Relaxed crystal structures

Er2Ni2Pb (Cmmm), relaxed in r2SCAN:
{"group": "Cmmm", "cell": {"a": 3.932, "b": 14.044, "c": 3.636}, "sites": [["Er", "4i", 0, 0.141, 0], ["Ni", "4j", 0, 0.2992, 0.5], ["Pb", "2c", 0.5, 0, 0.5]]}

Er2Ni2Ga (Immm), relaxed in r2SCAN:
{"group": "Immm", "cell": {"a": 4.142, "b": 5.272, "c": 8.103}, "sites": [["Er", "4j", 0.5, 0, 0.2987], ["Ni", "4h", 0, 0.2323, 0.5], ["Ga", "2a", 0, 0, 0]]}

Er2MgCo2 (Cmmm), relaxed in r2SCAN:
{"group": "Cmmm", "cell": {"a": 3.826, "b": 14.088, "c": 3.874}, "sites": [["Er", "4i", 0, 0.1419, 0], ["Co", "4j", 0, 0.2898, 0.5], ["Mg", "2c", 0.5, 0, 0.5]]}

Er2Ru2Pb (Cmmm), relaxed in r2SCAN:
{"group": "Cmmm", "cell": {"a": 4.031, "b": 13.902, "c": 4.034}, "sites": [["Er", "4i", 0, 0.1403, 0], ["Ru", "4j", 0, 0.2964, 0.5], ["Pb", "2c", 0.5, 0, 0.5]]}

Er2Rh2Pb (Cmmm), no spin, relaxed in r2SCAN:
{"group": "Cmmm", "cell": {"a": 3.995, "b": 14.831, "c": 3.693}, "sites": [["Er", "4i", 0, 0.1474, 0], ["Rh", "4j", 0, 0.3156, 0.5], ["Pb", "2c", 0.5, 0, 0.5]]}

Er2Co2Tl (Cmmm), relaxed in r2SCAN:
{"group": "Cmmm", "cell": {"a": 3.778, "b": 13.968, "c": 3.872}, "sites": [["Er", "4i", 0, 0.1385, 0], ["Co", "4j", 0, 0.291, 0.5], ["Tl", "2c", 0.5, 0, 0.5]]}

Er2Ru2Tl (Cmmm), relaxed in r2SCAN:
{"group": "Cmmm", "cell": {"a": 4.034, "b": 13.872, "c": 4.004}, "sites": [["Er", "4i", 0, 0.1402, 0], ["Ru", "4j", 0, 0.2967, 0.5], ["Tl", "2c", 0.5, 0, 0.5]]}

Er2Co2Pb (Cmmm), relaxed in r2SCAN:
{"group": "Cmmm", "cell": {"a": 3.827, "b": 13.937, "c": 3.887}, "sites": [["Er", "4i", 0, 0.1389, 0], ["Co", "4j", 0, 0.2911, 0.5], ["Pb", "2c", 0.5, 0, 0.5]]}

LiEr2Ni2 (P4/mbm), relaxed in r2SCAN:
{"group": "P4/mbm", "cell": {"a": 7.245, "c": 3.596}, "sites": [["Er", "4h", 0.1732, 0.6732, 0.5], ["Ni", "4g", 0.3813, 0.8813, 0], ["Li", "2a", 0, 0, 0]]}

Er2Fe2Tl (Cmmm), relaxed in r2SCAN:
{"group": "Cmmm", "cell": {"a": 3.983, "b": 14.304, "c": 3.662}, "sites": [["Er", "4i", 0, 0.1359, 0], ["Fe", "4j", 0, 0.2948, 0.5], ["Tl", "2c", 0.5, 0, 0.5]]}

Er2Ru2Sn (Cmmm), relaxed in r2SCAN:
{"group": "Cmmm", "cell": {"a": 4.01, "b": 13.628, "c": 4.036}, "sites": [["Er", "4i", 0, 0.1372, 0], ["Ru", "4j", 0, 0.298, 0.5], ["Sn", "2c", 0.5, 0, 0.5]]}

Er2MgNi2 (Cmmm), relaxed in PBEsol:
{"group": "Cmmm", "cell": {"a": 3.892, "b": 14.117, "c": 3.564}, "sites": [["Er", "4i", 0, 0.1439, 0], ["Ni", "4j", 0, 0.3016, 0.5], ["Mg", "2c", 0.5, 0, 0.5]]}

Er2MgCu2 (P4/mbm), relaxed in r2SCAN:
{"group": "P4/mbm", "cell": {"a": 7.537, "c": 3.64}, "sites": [["Er", "4h", 0.1693, 0.6693, 0.5], ["Cu", "4g", 0.3772, 0.8772, 0], ["Mg", "2a", 0, 0, 0]]}

Er2Ru2Pb (Cmmm), relaxed in PBEsol:
{"group": "Cmmm", "cell": {"a": 3.976, "b": 13.882, "c": 3.961}, "sites": [["Er", "4i", 0, 0.1412, 0], ["Ru", "4j", 0, 0.2995, 0.5], ["Pb", "2c", 0.5, 0, 0.5]]}
